Relaxed structures from a DFT study of the aqueous half-reaction [Ir(NH3)3(H2O)3]⁴⁺ + e⁻ ⇌ [Ir(NH3)3(H2O)3]³⁺

They can include metastable forms and fragments. Learned potentials proposed many of the starting structures.

A dissolved species (15 H, 1 Ir, 3 N and 3 O atoms, charge +4, doublet), relaxed in B3LYP-D4 in a continuum of water:
22
pbc="F F F"
Ir -0.145 0.105 0.008
N 1.126 -0.517 1.486
H 2.02 -0.887 1.133
H 0.69 -1.243 2.072
H 1.354 0.278 2.101
N 0.192 -1.713 -0.869
H 1.186 -1.911 -1.049
H -0.292 -1.753 -1.778
H -0.185 -2.478 -0.291
N 1.443 0.912 -1.034
H 1.748 1.806 -0.627
H 1.193 1.097 -2.015
H 2.265 0.292 -1.046
O -1.708 -0.793 1.078
O -1.424 0.604 -1.458
O -0.457 1.832 0.981
H -2.021 -0.294 1.858
H -2.359 0.315 -1.434
H -1.093 1.894 1.722
H -1.172 0.847 -2.371
H 0.143 2.605 0.983
H -2.503 -1 0.549

A dissolved species (15 H, 1 Ir, 3 N and 3 O atoms, charge +4, doublet), relaxed in B3LYP-D4 in a continuum of water:
22
pbc="F F F"
Ir 0.033 0.024 -0.175
N -1.346 -1.14 0.791
H -2.283 -0.716 0.748
H -1.121 -1.314 1.781
H -1.404 -2.061 0.331
N 1.562 -0.937 0.821
H 2.392 -0.333 0.902
H 1.857 -1.787 0.322
H 1.303 -1.222 1.775
N -0.164 1.341 1.379
H -1.097 1.778 1.379
H -0.01 0.918 2.305
H 0.526 2.099 1.277
O 1.333 1.268 -1.072
O -1.567 1.004 -1.117
O 0.109 -1.297 -1.686
H 1.015 2.028 -1.6
H 2.249 1.433 -0.769
H -2.014 0.489 -1.816
H -1.35 1.871 -1.512
H -0.536 -1.259 -2.421
H 0.513 -2.188 -1.641

A dissolved species (15 H, 1 Ir, 3 N and 3 O atoms, charge +4, doublet), relaxed in B3LYP-D4 in a continuum of water:
22
pbc="F F F"
Ir -0.117 0.165 -0.035
N 1.8 -0.108 -0.7
H 1.903 0.322 -1.631
H 2.066 -1.098 -0.796
H 2.483 0.346 -0.077
N -0.723 -1.49 -1.107
H -1.651 -1.817 -0.807
H -0.078 -2.285 -1.009
H -0.789 -1.278 -2.112
N 0.373 -1.052 1.537
H -0.482 -1.314 2.049
H 0.831 -1.93 1.252
H 0.994 -0.574 2.205
O 0.524 1.891 0.972
O -1.96 0.411 0.726
O -0.492 1.388 -1.58
H -2.118 1.017 1.478
H -0.184 2.412 1.397
H -0.685 1.109 -2.497
H 1.23 1.786 1.638
H -0.227 2.33 -1.555
H -2.696 -0.229 0.65

A dissolved species (15 H, 1 Ir, 3 N and 3 O atoms, charge +4, doublet), relaxed in B3LYP-D4 in a continuum of water:
22
pbc="F F F"
Ir 0.064 -0.127 0.104
N -0.597 -0.106 -1.833
H -1.219 0.686 -2.049
H 0.191 -0.082 -2.496
H -1.129 -0.968 -2.026
N -1.735 0.636 0.768
H -1.683 1.636 1.001
H -2.491 0.524 0.081
H -2.032 0.145 1.622
N 0.783 1.751 -0.272
H 0.075 2.399 -0.646
H 1.14 2.166 0.602
H 1.571 1.719 -0.935
O 0.802 -0.058 1.975
O -0.621 -1.998 0.34
O 1.886 -0.876 -0.611
H -1.564 -2.252 0.39
H 2.613 -0.895 0.041
H 1.745 -0.253 2.153
H -0.073 -2.769 0.088
H 0.438 0.496 2.695
H 1.837 -1.774 -0.993

A dissolved species (15 H, 1 Ir, 3 N and 3 O atoms, charge +4, doublet), relaxed in B3LYP-D4 in a continuum of water:
22
pbc="F F F"
Ir -0.054 0.078 -0.151
N 1.985 0.147 0.165
H 2.503 -0.245 -0.633
H 2.273 -0.379 1.001
H 2.312 1.115 0.291
N -0.099 -1.878 0.448
H -1.046 -2.154 0.745
H 0.162 -2.487 -0.343
H 0.551 -2.094 1.217
N -0.375 0.554 1.811
H -0.322 1.577 1.93
H 0.312 0.142 2.458
H -1.314 0.262 2.114
O -2.133 -0.019 -0.386
O -0.082 2.021 -0.653
O 0.191 -0.499 -2.061
H 0.648 2.658 -0.512
H -2.444 -0.509 -1.172
H 1.014 -0.872 -2.435
H -0.92 2.497 -0.821
H -0.575 -0.761 -2.612
H -2.589 0.845 -0.402

A dissolved species (15 H, 1 Ir, 3 N and 3 O atoms, charge +4, doublet), relaxed in B3LYP-D4 in a continuum of water:
22
pbc="F F F"
Ir 0.002 -0.174 0.043
N 1.878 0.681 -0.043
H 2.495 0.17 -0.689
H 1.853 1.659 -0.36
H 2.335 0.676 0.879
N -0.515 0.739 -1.715
H -0.196 0.161 -2.508
H -0.098 1.672 -1.838
H -1.537 0.832 -1.8
N -0.716 1.498 0.978
H -0.32 2.377 0.616
H -1.741 1.555 0.9
H -0.488 1.459 1.983
O 0.41 -1.012 1.825
O -1.943 -0.956 0.118
O 0.623 -1.796 -0.961
H 1.463 -1.88 -1.455
H 1.145 -0.747 2.415
H -2.129 -1.676 -0.516
H -2.229 -1.283 0.993
H -0.293 -1.445 2.35
H 0.001 -2.507 -1.216

A dissolved species (15 H, 1 Ir, 3 N and 3 O atoms, charge +4, doublet), relaxed in B3LYP-D4 in a continuum of water:
22
pbc="F F F"
Ir 0.019 0.021 -0.178
N -0.54 1.336 1.286
H 0.233 1.975 1.52
H -0.852 0.884 2.157
H -1.324 1.915 0.951
N 1.23 -0.838 1.23
H 1.623 -1.715 0.858
H 2.023 -0.225 1.467
H 0.741 -1.079 2.104
N -1.51 -1.26 0.354
H -1.272 -2.237 0.132
H -1.732 -1.225 1.358
H -2.377 -1.04 -0.154
O 0.679 -1.267 -1.569
O 1.595 1.325 -0.628
O -1.161 0.976 -1.496
H -2.14 0.948 -1.494
H 2.349 0.923 -1.101
H 0.405 -2.203 -1.652
H 1.52 -1.116 -2.047
H -0.853 1.781 -1.961
H 1.345 2.121 -1.135

A dissolved species (15 H, 1 Ir, 3 N and 3 O atoms, charge +4, doublet), relaxed in B3LYP-D4 in a continuum of water:
22
pbc="F F F"
Ir 0.205 0.037 0.029
N -1.363 1.171 0.708
H -2.244 0.998 0.202
H -1.143 2.171 0.589
H -1.54 1.014 1.71
N -0.388 0.388 -1.913
H -0.003 1.273 -2.27
H -1.41 0.442 -2.015
H -0.066 -0.358 -2.545
N -1.056 -1.571 0.128
H -1.253 -1.833 1.104
H -1.957 -1.421 -0.349
H -0.611 -2.384 -0.322
O 1.382 1.663 0.034
O 1.69 -1.152 -0.608
O 0.841 -0.253 2.008
H 0.162 -0.515 2.659
H 1.819 1.957 0.86
H 1.844 -1.425 -1.534
H 1.318 2.407 -0.599
H 1.579 -0.882 2.121
H 2.195 -1.727 0.001

A dissolved species with 12 outer waters (39 H, 1 Ir, 3 N and 15 O atoms, charge +4, doublet), relaxed in B3LYP-D4 in a continuum of water:
58
pbc="F F F"
Ir -1.208 0.576 -1.704
N -2.984 -0.457 -1.924
H -3.638 0.051 -2.53
H -3.474 -0.623 -1.039
H -2.842 -1.377 -2.355
N -0.763 -0.485 0.01
H 0.249 -0.574 0.136
H -1.132 -1.44 -0.018
H -1.132 -0.041 0.859
N -2.159 2.056 -0.621
H -3.089 2.28 -0.991
H -2.279 1.812 0.372
H -1.621 2.929 -0.642
O 0.612 1.618 -1.549
O -1.683 1.654 -3.463
O -0.172 -0.898 -2.8
H 0.553 2.481 -2.025
H 0.865 1.821 -0.595
H -1.422 1.132 -4.263
H -1.16 2.495 -3.495
H -0.315 -0.784 -3.773
H -0.444 -1.839 -2.551
O 1.23 2.047 0.961
H 0.419 2.251 1.451
H 1.533 1.179 1.322
O -0.01 3.761 -3.125
H 0.58 4.045 -3.842
H -0.362 4.579 -2.739
O 1.182 -3.273 -0.03
H 1.642 -2.491 -0.423
H 0.858 -2.969 0.832
O 3.641 -2.149 4.311
H 4.493 -2.071 4.779
H 2.977 -2.273 5.017
O 2.309 -1.171 -1.404
H 1.549 -0.963 -1.985
H 2.468 -0.353 -0.908
O 3.446 -0.029 4.13
H 2.996 -0.192 3.222
H 2.63 0.016 4.784
O 1.336 0.089 5.542
H 0.68 -0.278 4.897
H 1.309 -0.498 6.315
O 2.021 -0.387 2.002
H 2.253 -1.083 1.368
H 1.187 -0.681 2.453
O -0.759 -3.299 -1.959
H -1.646 -3.348 -1.571
H -0.13 -3.365 -1.194
O -0.804 -0.123 -5.317
H -0.104 0.123 -5.943
H -1.45 -0.631 -5.835
O -0.206 -0.823 3.473
H -0.642 -1.687 3.538
H -0.892 -0.198 3.138
O -1.945 1.044 2.348
H -2.864 0.914 2.633
H -1.689 1.902 2.723
